Relaxed structures: P63/mmc Mg(10-10) on P-3m1 Mg3Nb6O11(0001)

4 cells of Mg(10-10) on 2 of Mg3Nb6O11(0001), with [1-21-3] along [2-1-10]; the film is strained by −0.2% and −4.0% in the plane and +1.6% along its normal. The learned potential PET-MAD placed the film on the substrate, for up to three pairs of terminations. DFT then relaxed up to 6 Å on each side of the interface, with the rest of the substrate held and the rest of the film rigid, and the same atoms of each slab alone.

The interface (Mg58Nb36O66), relaxed in r2SCAN+rVV10:
160
Lattice="-3.0156 5.2232 0 -9.0469 -5.2232 0 0 0 50.4" pbc="T T F"
Mg -12.016 0.022 7.398
Mg -9.067 -1.753 8.271
Mg -2.986 -1.723 8.362
O -1.354 -0.783 8.615
O -9.043 -3.623 8.654
O -10.672 -0.798 8.657
O -7.508 -0.852 8.782
O -4.574 -0.831 8.764
O -6.021 1.678 8.763
O -6.053 -3.491 8.951
O -2.987 1.759 8.963
Nb -6.027 -1.61 9.941
Nb -7.424 0.807 9.935
Nb -4.634 0.807 9.944
Nb -7.636 -4.408 10.021
Nb -1.395 0.807 10.009
Nb -3.012 3.61 10.011
O -10.53 -2.596 11.119
O -7.555 -2.606 11.135
O -4.519 -2.609 11.135
O -9.052 -0.014 11.135
O -3.011 -0.018 11.123
O -4.536 2.626 11.123
Nb -9.042 -3.614 12.284
Nb -10.667 -0.803 12.284
Nb -7.417 -0.801 12.27
Nb -4.642 -0.808 12.269
Nb -6.032 1.604 12.269
Nb -4.411 4.417 12.282
O -9.047 -1.741 13.465
O -3.016 -1.741 13.465
O -7.634 -4.408 13.573
O -6.031 -1.631 13.573
O -7.444 0.816 13.573
O -4.619 0.816 13.573
O -1.413 0.816 13.573
O -3.016 3.592 13.573
Mg -6.031 -3.482 14.291
Mg -3.016 1.741 14.291
Mg -6.031 0 14.857
Mg 0 0 14.857
Mg -9.047 -1.741 15.424
Mg -3.016 -1.741 15.424
O -9.047 -3.592 16.142
O -10.65 -0.815 16.142
O -7.444 -0.815 16.142
O -4.619 -0.815 16.142
O -1.412 -0.816 16.142
O -6.031 1.631 16.142
O -6.031 -3.482 16.25
O -3.016 1.741 16.25
Nb -7.649 -4.416 17.439
Nb -6.031 -1.614 17.439
Nb -7.429 0.807 17.439
Nb -4.634 0.807 17.439
Nb -1.397 0.807 17.439
Nb -3.016 3.61 17.439
O -7.539 -2.612 18.58
O -4.523 -2.612 18.58
O -9.047 0 18.58
O -3.016 0 18.58
O -4.523 2.612 18.58
O -1.508 2.612 18.58
Nb -9.047 -3.609 19.722
Nb -10.665 -0.807 19.722
Nb -7.429 -0.807 19.722
Nb -4.634 -0.807 19.722
Nb -1.397 -0.807 19.722
Nb -6.031 1.614 19.722
O -9.047 -1.741 20.91
O -3.016 -1.741 20.91
O -7.634 -4.408 21.018
O -6.031 -1.631 21.018
O -7.444 0.816 21.018
O -4.619 0.816 21.018
O -1.413 0.816 21.018
O -3.016 3.592 21.018
Mg -6.031 -3.482 21.736
Mg -3.016 1.741 21.736
Mg -6.031 0 22.303
Mg 0 0 22.303
Mg -9.047 -1.741 22.87
Mg -3.016 -1.741 22.87
O -9.047 -3.592 23.587
O -10.65 -0.815 23.587
O -7.444 -0.815 23.587
O -4.619 -0.815 23.587
O -1.412 -0.816 23.587
O -6.031 1.631 23.587
O -6.031 -3.482 23.695
O -3.016 1.741 23.695
Nb -7.651 -4.417 24.888
Nb -6.034 -1.611 24.879
Nb -7.431 0.808 24.875
Nb -4.633 0.808 24.876
Nb -1.396 0.806 24.887
Nb -3.013 3.611 24.887
O -7.541 -2.613 26.03
O -4.526 -2.605 26.016
O -9.056 0 26.027
O -3.01 -0.002 26.026
O -4.523 2.618 26.022
O -1.51 2.61 26.038
Nb -6.033 1.632 27.141
Nb -9.048 -3.608 27.179
Nb -10.665 -0.811 27.181
Nb -7.435 -0.803 27.152
Nb -4.632 -0.799 27.155
Nb -4.415 4.414 27.177
O -9.039 -1.734 28.404
O -3.019 -1.731 28.402
O -6.035 -1.613 28.446
O -7.454 0.835 28.434
O -4.617 0.839 28.437
O -10.662 0.806 28.481
O -1.411 0.808 28.475
O -3.02 3.601 28.516
Mg -6.04 -3.48 29.173
Mg -3.016 1.732 29.209
Mg -6.039 0.091 29.677
Mg -3.035 5.207 29.795
Mg -8.935 -1.716 30.418
Mg -3.076 -1.682 30.428
Mg -5.948 -1.815 31.721
Mg -4.463 0.887 32.092
Mg -1.563 1.288 32.065
Mg -7.594 -4.228 32.173
Mg -7.542 0.83 32.172
Mg -4.25 3.698 33.397
Mg -10.317 -1.534 33.883
Mg -4.227 -1.601 34.023
Mg -7.4 -1.592 34.15
Mg -8.939 -4.233 34.941
Mg -5.848 1.038 34.915
Mg -8.899 1.056 34.937
Mg -2.867 1.091 34.893
Mg -8.857 -1.571 36.774
Mg -5.842 -1.571 36.774
Mg -2.826 -1.571 36.774
Mg -2.826 3.652 36.774
Mg -7.349 -4.183 37.741
Mg -7.349 1.04 37.741
Mg -4.334 1.04 37.741
Mg -1.318 1.04 37.741
Mg -10.368 -1.571 39.557
Mg -7.352 -1.571 39.557
Mg -4.337 -1.571 39.557
Mg -4.337 3.653 39.557
Mg -8.86 -4.184 40.497
Mg -8.86 1.039 40.497
Mg -5.845 1.039 40.497
Mg -2.829 1.039 40.497
Mg -8.863 -1.573 42.379
Mg -5.847 -1.573 42.379
Mg -2.831 -1.573 42.379
Mg -2.831 3.65 42.379
Mg -7.354 -4.184 43.232
Mg -7.354 1.039 43.232
Mg -4.339 1.039 43.232
Mg -1.323 1.039 43.232

The strained slab of P63/mmc Mg(10-10) alone (Mg40), relaxed in r2SCAN+rVV10:
40
Lattice="-3.0156 5.2232 0 -9.0469 -5.2232 0 0 0 25.6" pbc="T T F"
Mg -8.913 -1.451 6.733
Mg -5.898 -1.451 6.733
Mg -2.882 -1.451 6.733
Mg -2.882 3.772 6.733
Mg -7.405 -4.063 7.601
Mg -7.405 1.161 7.601
Mg -4.39 1.161 7.601
Mg -1.374 1.161 7.601
Mg -10.421 -1.451 9.499
Mg -7.406 -1.451 9.499
Mg -4.39 -1.451 9.499
Mg -4.39 3.772 9.499
Mg -8.913 -4.063 10.463
Mg -8.913 1.16 10.463
Mg -5.898 1.16 10.463
Mg -2.882 1.16 10.463
Mg -8.913 -1.451 12.316
Mg -5.898 -1.451 12.316
Mg -2.882 -1.451 12.316
Mg -2.882 3.772 12.316
Mg -7.405 -4.063 13.283
Mg -7.405 1.16 13.283
Mg -4.39 1.16 13.283
Mg -1.374 1.16 13.283
Mg -10.424 -1.451 15.099
Mg -7.408 -1.451 15.099
Mg -4.393 -1.451 15.099
Mg -4.393 3.773 15.099
Mg -8.916 -4.064 16.039
Mg -8.916 1.159 16.039
Mg -5.901 1.159 16.039
Mg -2.885 1.159 16.039
Mg -8.919 -1.453 17.921
Mg -5.903 -1.453 17.921
Mg -2.887 -1.453 17.921
Mg -2.888 3.77 17.921
Mg -7.41 -4.064 18.774
Mg -7.41 1.159 18.774
Mg -4.395 1.159 18.774
Mg -1.379 1.159 18.774
